Relaxed structures from a DFT study of one W atom on free-standing monolayer 1H-MoS2 with Re in place of one Mo

They can include metastable forms and reference structures, such as a clean host or a free molecule. Learned potentials proposed many of the starting structures, and made any amorphous part.

A slab (Mo26ReS54W, net moment 3 μB), relaxed in r2SCAN+rVV10:
82
Lattice="14.2758 8.2421 0 -14.2758 8.2421 0 0 0 17" pbc="T T F"
S -3.197 1.89 5.936
S -9.459 7.31 5.946
S 6.279 7.31 5.943
S 9.404 7.251 5.854
S 1.686 15.494 5.858
S 3.183 1.844 5.955
S 0.014 1.856 5.957
S -7.911 4.581 5.973
S -4.758 4.58 6.001
S -1.589 4.577 6.009
S 1.576 4.567 5.998
S 4.733 4.578 5.969
S -6.309 7.332 5.99
S -3.16 7.333 6.015
S -0.017 7.329 6.015
S 3.13 7.325 5.989
S 12.72 7.44 6.043
S -7.917 10.073 5.97
S -4.729 10.095 6.001
S -1.585 10.1 6.019
S 1.556 10.09 6.003
S 4.74 10.072 5.974
S 7.918 10.088 5.96
S -6.361 12.8 5.966
S 3.182 12.801 5.971
S -3.129 12.879 6.005
S -0.038 12.87 6.008
Re -14.033 8.259 7.418
Mo 10.888 8.275 7.413
Mo -1.601 2.737 7.549
Mo 1.592 2.721 7.536
Mo -9.5 5.49 7.519
Mo -6.338 5.497 7.549
Mo 3.158 5.488 7.546
Mo 6.321 5.488 7.515
Mo 9.494 5.502 7.51
Mo -11.056 8.22 7.477
Mo -7.911 8.241 7.527
Mo 4.73 8.236 7.527
Mo 7.873 8.221 7.476
Mo -9.513 10.987 7.522
Mo -6.344 10.99 7.536
Mo 3.166 10.988 7.539
Mo 6.336 10.988 7.524
Mo 9.506 10.975 7.538
Mo 1.606 13.748 7.515
Mo -3.171 5.489 7.568
Mo -0.006 5.483 7.567
Mo -4.744 8.258 7.56
Mo -1.588 8.258 7.575
Mo 1.568 8.252 7.561
Mo -3.159 11.039 7.563
Mo -0.01 11.033 7.566
Mo -1.583 13.869 7.573
S -12.619 7.324 9.05
S 9.437 7.318 9.046
S -0.049 1.735 9.129
S 1.588 4.548 9.104
S -4.767 4.56 9.107
S -1.588 4.561 9.117
S 4.756 4.57 9.086
S 7.917 4.584 9.075
S -9.499 7.322 9.069
S -6.338 7.335 9.102
S -3.173 7.332 9.125
S -0.004 7.326 9.123
S 3.161 7.326 9.101
S 6.319 7.319 9.068
S -11.077 10.045 9.066
S 7.903 10.043 9.065
S 11.138 9.995 9.146
S -7.93 10.072 9.085
S -4.752 10.107 9.108
S -1.588 10.113 9.125
S 1.579 10.099 9.113
S 4.753 10.068 9.085
S 3.182 12.825 9.079
S 6.343 12.815 9.089
S -3.163 12.921 9.102
S -0.011 12.915 9.108
W 12.694 8.077 9.238
S -1.624 15.364 11.146

A slab (Mo26ReS54W, net moment 5 μB), relaxed in r2SCAN+rVV10:
82
Lattice="14.2758 8.2421 0 -14.2758 8.2421 0 0 0 17" pbc="T T F"
S -0.03 2.206 6.722
S 1.882 15.376 6.722
S 12.408 7.177 6.787
S 3.153 1.834 7.005
S -4.785 4.59 6.977
S 4.735 4.58 6.983
S 7.89 4.569 6.981
S -1.639 4.651 6.983
S 1.585 4.65 6.981
S -9.469 7.311 6.981
S -6.351 7.323 6.982
S 3.154 7.344 6.982
S 6.307 7.316 6.981
S 9.433 7.316 6.977
S -3.2 7.351 6.979
S -0.024 7.353 6.977
S -7.954 10.073 6.983
S -4.799 10.067 6.981
S -1.615 10.072 6.979
S 1.571 10.066 6.976
S 4.755 10.058 6.979
S 7.904 10.07 6.979
S 11.06 10.088 6.989
S -3.236 12.774 6.977
S -0.022 12.797 6.989
S 3.196 12.76 6.983
S 6.344 12.808 6.977
W 0.026 0.03 7.353
Mo 4.738 2.749 8.541
Mo -1.628 2.813 8.52
Mo 1.56 2.825 8.529
Mo -6.36 5.492 8.541
Mo -3.212 5.531 8.538
Mo -0.024 5.539 8.537
Mo 3.16 5.524 8.541
Mo 6.314 5.49 8.543
Mo 9.469 5.48 8.537
Mo -11.062 8.202 8.529
Mo -7.924 8.238 8.541
Mo -4.782 8.247 8.543
Mo 4.739 8.241 8.543
Mo 7.882 8.234 8.539
Mo 11.011 8.234 8.524
Mo -1.611 8.254 8.54
Mo 1.564 8.251 8.541
Mo -6.377 10.986 8.543
Mo -3.216 10.971 8.539
Mo -0.019 10.977 8.533
Mo 3.172 10.958 8.538
Mo 6.331 10.983 8.54
Mo 9.485 11 8.533
Mo -1.652 13.681 8.524
Mo 1.61 13.689 8.52
Mo 4.772 13.715 8.537
Re 0.04 0.037 9.632
S 3.144 1.829 10.065
S -4.782 4.584 10.098
S -1.636 4.634 10.084
S 1.581 4.638 10.092
S 4.733 4.578 10.101
S 7.896 4.572 10.101
S -9.482 7.313 10.092
S -6.353 7.321 10.103
S -3.197 7.347 10.103
S -0.025 7.349 10.102
S 3.152 7.343 10.103
S 6.311 7.318 10.103
S 9.45 7.321 10.092
S -7.956 10.072 10.101
S -4.795 10.07 10.103
S -1.611 10.077 10.096
S 1.567 10.072 10.098
S 4.753 10.063 10.103
S 7.91 10.072 10.096
S 11.072 10.085 10.061
S -3.222 12.786 10.092
S -0.018 12.809 10.061
S 3.183 12.771 10.084
S 6.34 12.809 10.102
S 12.448 7.2 10.222
S -0.04 2.172 10.278
S 1.848 15.385 10.278

A slab (Mo26ReS54W, net moment 3 μB), relaxed in r2SCAN+rVV10:
82
Lattice="14.2758 8.2421 0 -14.2758 8.2421 0 0 0 17" pbc="T T F"
S -3.347 2.461 6.591
S -1.088 15.118 6.624
S -0.168 1.699 6.869
S 1.552 4.569 6.948
S -1.613 4.777 6.928
S -11.108 10.046 6.937
S 1.766 15.439 6.904
S 4.763 4.579 6.997
S -9.465 7.29 7.02
S 3.166 7.312 7.025
S -3.2 7.399 7.048
S -0.007 7.372 7.032
S -7.929 10.074 7.017
S 3.226 12.748 7.04
S 7.957 4.601 7.071
S -4.85 4.716 7.06
S 6.371 7.333 7.072
S -6.351 7.363 7.061
W 11.905 8.7 7.107
S 1.609 10.037 7.065
S 4.764 10.048 7.064
S -4.761 10.092 7.063
S -1.588 10.073 7.075
S 7.903 10.062 7.077
S 0.075 12.661 7.056
S -3.183 12.813 7.073
S 6.347 12.81 7.069
S 9.719 7.446 7.252
Mo 1.517 2.689 8.437
Mo -1.711 2.926 8.381
Re 0.153 16.272 8.364
Mo 4.724 2.734 8.533
Mo -0.017 5.51 8.535
Mo 3.143 5.453 8.538
Mo -11.087 8.211 8.519
Mo -4.807 2.842 8.566
Mo 6.327 5.482 8.596
Mo -6.386 5.552 8.637
Mo -3.192 5.571 8.583
Mo 1.592 8.214 8.605
Mo 4.741 8.208 8.604
Mo -7.942 8.26 8.596
Mo -4.775 8.276 8.627
Mo -1.597 8.251 8.618
Mo 0.032 10.924 8.642
Mo -6.37 10.99 8.6
Mo -3.175 10.991 8.631
Mo 3.187 10.951 8.626
Mo 6.333 10.98 8.63
Mo -1.518 13.653 8.561
Mo 1.649 13.681 8.568
Mo 4.765 13.717 8.608
Mo 7.912 8.247 8.677
Mo -4.752 13.722 8.673
Mo 10.966 8.213 9.15
S -0.128 1.715 9.856
S 3.082 1.827 10.042
S 1.538 4.475 10.046
S 4.709 4.542 10.109
S -1.591 4.598 10.093
S 3.154 7.248 10.14
S -9.539 7.339 10.132
S 0 7.291 10.144
S -7.992 10.092 10.135
S -1.391 15.509 10.104
S 1.61 15.551 10.072
S -3.18 2.051 10.171
S -4.782 4.64 10.154
S 6.288 7.296 10.176
S -6.374 7.377 10.188
S -3.186 7.353 10.179
S 1.614 10.018 10.194
S 4.759 10.029 10.18
S -4.785 10.1 10.18
S -1.592 10.058 10.193
S 7.931 10.11 10.179
S -6.39 12.786 10.17
S -3.126 12.818 10.178
S 0.046 12.779 10.153
S 3.19 12.796 10.169
S 6.326 12.821 10.188
S 9.254 7.17 10.409

A slab (Mo26ReS54W, net moment 3 μB), relaxed in r2SCAN+rVV10:
82
Lattice="14.2758 8.2421 0 -14.2758 8.2421 0 0 0 17" pbc="T T F"
S -3.167 2.247 6.699
S 9.238 7.15 6.755
S -1.273 15.412 6.786
S -7.917 4.586 6.941
S 1.588 4.57 6.942
S 4.748 4.565 6.94
S -12.609 7.314 6.946
S -9.488 7.32 6.943
S 0.012 7.346 6.943
S 3.164 7.31 6.942
S 6.286 7.311 6.941
S -6.337 7.357 6.944
S -3.163 7.362 6.94
S -11.093 10.07 6.941
S -7.937 10.068 6.942
S -4.749 10.082 6.946
S -1.569 10.076 6.943
S 1.617 10.058 6.94
S 4.771 10.067 6.943
S -6.374 12.772 6.947
S 0.06 12.766 6.942
S 3.207 12.808 6.94
S -0.007 1.806 6.983
S -4.777 4.66 6.95
S -1.553 4.652 6.95
S 7.942 10.078 6.963
S -3.157 12.819 6.968
Mo 11.109 8.304 7.334
Mo 1.593 2.738 8.498
Mo -4.751 2.828 8.496
Mo -1.597 2.824 8.497
Mo -9.496 5.49 8.503
Mo -6.351 5.538 8.504
Mo 0.022 5.526 8.504
Mo 3.169 5.479 8.502
Mo 6.319 5.475 8.501
Mo -3.164 5.55 8.503
Re -14.152 8.192 8.494
Mo -11.061 8.234 8.504
Mo 1.598 8.239 8.503
Mo 4.736 8.229 8.501
Mo 7.864 8.212 8.493
Mo -7.923 8.25 8.505
Mo -4.748 8.263 8.505
Mo -1.574 8.257 8.504
Mo -9.519 10.984 8.503
Mo -6.358 10.969 8.505
Mo -3.156 10.988 8.503
Mo 0.04 10.963 8.502
Mo 3.195 10.981 8.501
Mo 6.354 10.996 8.498
Mo -4.799 13.692 8.497
Mo -1.51 13.685 8.495
Mo 1.637 13.718 8.502
W 11.125 8.298 9.608
S -0.001 1.804 10.007
S 7.939 10.078 10.026
S -3.156 12.819 10.033
S -7.918 4.581 10.061
S -1.555 4.647 10.054
S 1.589 4.566 10.06
S 4.748 4.566 10.064
S -4.775 4.653 10.054
S -12.616 7.312 10.058
S -9.49 7.318 10.065
S 0.012 7.345 10.065
S 3.166 7.31 10.063
S 6.293 7.312 10.058
S -6.337 7.356 10.066
S -3.162 7.361 10.068
S -11.097 10.072 10.062
S -7.938 10.07 10.067
S -4.748 10.083 10.063
S -1.568 10.078 10.062
S 1.618 10.06 10.064
S 4.774 10.068 10.057
S -6.371 12.779 10.056
S 0.056 12.769 10.058
S 3.206 12.807 10.063
S 9.259 7.175 10.236
S -1.293 15.415 10.215
S -3.168 2.217 10.301

A slab (Mo26ReS54W, net moment 3 μB), relaxed in r2SCAN+rVV10:
82
Lattice="14.2758 8.2421 0 -14.2758 8.2421 0 0 0 17" pbc="T T F"
S 8.997 7.059 6.566
S 12.252 7.247 6.663
S -3.116 1.959 6.807
S 7.861 10.067 6.844
S -4.735 4.629 6.904
S -1.528 4.736 6.896
S 6.088 7.232 6.861
S 4.721 10.061 6.93
S -6.476 12.687 6.919
S -3.182 12.809 6.917
S 1.582 4.523 7.039
S 4.679 4.499 6.994
S -7.897 4.591 6.958
S -6.291 7.337 6.984
S 3.074 7.298 6.965
S -3.147 7.383 6.959
S 0.003 7.367 6.981
S -7.94 10.023 7.023
S -4.753 10.082 6.97
S -1.562 10.126 6.967
S 1.584 10.11 6.971
S 3.235 12.827 7.03
S 0.067 12.928 7.013
S 0.092 1.708 7.094
S -9.403 7.3 7.051
S -11.05 10.006 7.113
S -12.475 7.312 7.159
Mo 10.376 8.16 8.025
Mo 7.683 8.151 8.345
Mo -4.763 2.754 8.379
Mo 9.389 5.444 8.38
W 12.699 8.757 8.365
Mo -1.547 3.036 8.499
Mo -6.284 5.483 8.512
Mo -3.146 5.54 8.498
Mo 6.258 5.454 8.49
Mo 4.664 8.215 8.488
Mo -4.714 8.264 8.534
Mo -1.574 8.291 8.529
Mo 1.56 8.276 8.537
Mo -6.356 10.952 8.54
Mo -3.171 11.032 8.505
Mo 0.021 11.046 8.527
Mo 3.2 10.969 8.53
Mo 6.348 10.965 8.458
Mo -1.6 13.821 8.464
Mo -9.418 5.459 8.582
Mo 0.009 5.548 8.559
Mo 3.14 5.489 8.559
Mo -7.831 8.21 8.593
Mo -9.488 10.963 8.612
Mo 1.649 2.745 8.659
Mo -10.87 8.174 8.71
Mo 1.728 13.725 8.657
Re -13.62 8.182 8.936
S 11.119 9.92 9.84
S 9.317 7.291 9.885
S 7.935 10.001 9.931
S -4.71 4.504 10.022
S 7.894 4.574 10.033
S 6.238 7.298 10.025
S 4.79 10.039 10.05
S -3.208 12.93 9.984
S 4.746 4.59 10.118
S -1.598 4.699 10.146
S -6.23 7.288 10.11
S 3.127 7.343 10.094
S -3.145 7.355 10.082
S -0.006 7.387 10.107
S -7.87 10.054 10.149
S -4.721 10.106 10.088
S -1.581 10.14 10.074
S 1.586 10.109 10.089
S 3.295 12.721 10.144
S 6.447 12.741 10.077
S -0.021 12.86 10.077
S 0.023 1.938 10.17
S 1.593 4.615 10.152
S -9.284 7.24 10.21
S -11.004 10.079 10.224
S -1.239 15.553 10.161
S -12.259 7.121 10.434

A slab (Mo26ReS54W, net moment 3 μB), relaxed in r2SCAN+rVV10:
82
Lattice="14.2758 8.2421 0 -14.2758 8.2421 0 0 0 17" pbc="T T F"
S -12.388 7.171 6.722
S 12.383 7.173 6.723
S -0.004 2.084 6.776
S -7.914 4.57 6.899
S -4.76 4.579 6.904
S -1.608 4.621 6.906
S 1.601 4.621 6.906
S 4.753 4.579 6.904
S 7.908 4.57 6.899
S -9.459 7.323 6.917
S -6.33 7.318 6.898
S -3.174 7.341 6.896
S -0.003 7.342 6.897
S 3.167 7.341 6.896
S 6.323 7.318 6.898
S 9.453 7.324 6.917
S -11.092 10.076 6.939
S -7.93 10.073 6.903
S -4.775 10.064 6.898
S -1.59 10.077 6.899
S 1.584 10.077 6.898
S 4.768 10.064 6.898
S 7.923 10.073 6.903
S 11.085 10.076 6.939
S -3.218 12.778 6.908
S -0.003 12.828 6.934
S 3.211 12.777 6.908
Re -0.002 16.412 7.367
Mo -1.618 2.813 8.474
Mo 1.61 2.813 8.474
Mo -9.483 5.475 8.464
Mo -6.338 5.491 8.461
Mo -3.182 5.522 8.46
Mo -0.003 5.525 8.461
Mo 3.175 5.522 8.46
Mo 6.331 5.491 8.461
Mo 9.476 5.475 8.464
Mo -11.041 8.226 8.48
Mo -7.895 8.239 8.463
Mo -4.758 8.241 8.457
Mo 4.752 8.241 8.457
Mo 7.888 8.239 8.463
Mo 11.034 8.227 8.48
Mo -1.589 8.252 8.456
Mo 1.582 8.252 8.456
Mo -9.507 10.993 8.468
Mo -6.355 10.985 8.46
Mo -3.196 10.966 8.459
Mo -0.003 10.987 8.458
Mo 3.189 10.966 8.459
Mo 6.348 10.985 8.46
Mo 9.5 10.993 8.468
Mo -1.657 13.701 8.471
Mo 1.651 13.701 8.471
W -0.002 16.428 9.645
S 3.19 1.844 10.011
S -7.911 4.567 10.024
S -4.76 4.586 10.021
S -1.61 4.638 10.021
S 1.603 4.638 10.021
S 4.753 4.586 10.021
S 7.905 4.567 10.024
S -9.444 7.317 10.018
S -6.325 7.319 10.022
S -3.173 7.345 10.018
S -0.003 7.347 10.017
S 3.166 7.345 10.018
S 6.318 7.319 10.022
S 9.437 7.318 10.019
S -7.924 10.073 10.024
S -4.774 10.062 10.019
S -1.59 10.074 10.016
S 1.583 10.074 10.016
S 4.767 10.062 10.019
S 7.917 10.073 10.024
S 11.079 10.086 10.011
S -3.225 12.767 10.019
S -0.003 12.817 9.995
S 3.218 12.767 10.019
S -0.004 2.13 10.21
S -12.367 7.146 10.278
S 12.361 7.147 10.277

A slab (Mo26ReS54W, net moment 3 μB), relaxed in r2SCAN+rVV10:
82
Lattice="14.2758 8.2421 0 -14.2758 8.2421 0 0 0 17" pbc="T T F"
S 12.355 7.139 6.722
S 1.903 15.381 6.722
S -0.009 2.124 6.789
S -4.765 4.578 6.98
S -1.615 4.63 6.979
S 1.598 4.63 6.979
S 4.748 4.578 6.979
S 7.899 4.56 6.976
S -9.449 7.31 6.982
S -6.33 7.311 6.979
S -3.178 7.337 6.983
S -0.009 7.339 6.983
S 3.161 7.337 6.982
S 6.313 7.311 6.979
S 9.432 7.31 6.982
S -11.091 10.078 6.989
S -7.929 10.065 6.976
S -4.779 10.054 6.982
S -1.595 10.066 6.984
S 1.578 10.066 6.984
S 4.762 10.054 6.982
S 7.912 10.065 6.976
S 11.074 10.078 6.99
S -3.23 12.76 6.981
S -0.009 12.809 7.005
S 3.213 12.76 6.981
S 6.359 12.802 6.976
W -0.009 16.422 7.354
Mo -1.622 2.806 8.526
Mo 1.605 2.806 8.526
Mo -6.343 5.483 8.54
Mo -3.187 5.515 8.54
Mo -0.009 5.517 8.539
Mo 3.17 5.515 8.54
Mo 6.326 5.483 8.54
Mo 9.471 5.467 8.536
Mo -11.047 8.219 8.519
Mo -7.9 8.232 8.537
Mo -4.764 8.233 8.543
Mo -1.594 8.245 8.544
Mo 1.577 8.245 8.544
Mo 4.746 8.233 8.543
Mo 7.883 8.232 8.537
Mo 11.029 8.219 8.52
Mo -9.512 10.985 8.532
Mo -6.36 10.978 8.54
Mo -3.201 10.959 8.542
Mo -0.009 10.979 8.542
Mo 3.183 10.959 8.542
Mo 6.343 10.978 8.54
Mo 9.495 10.985 8.533
Mo -1.662 13.694 8.529
Mo 1.645 13.694 8.529
Mo 4.788 13.709 8.536
Re -0.009 16.405 9.633
S -4.765 4.571 10.096
S -1.613 4.613 10.094
S 1.596 4.613 10.094
S 4.748 4.571 10.096
S 7.902 4.562 10.101
S -9.465 7.316 10.083
S -6.335 7.311 10.102
S -3.179 7.333 10.104
S -0.009 7.334 10.103
S 3.162 7.333 10.104
S 6.318 7.31 10.102
S 9.448 7.316 10.084
S -11.098 10.068 10.061
S -7.935 10.065 10.097
S -4.78 10.057 10.103
S -1.596 10.07 10.102
S 1.578 10.07 10.102
S 4.763 10.057 10.103
S 7.918 10.065 10.098
S 11.081 10.068 10.062
S -3.223 12.77 10.092
S -0.008 12.82 10.066
S 3.205 12.77 10.092
S 6.356 12.804 10.101
S -0.009 2.077 10.224
S -12.395 7.164 10.277
S 12.378 7.164 10.278
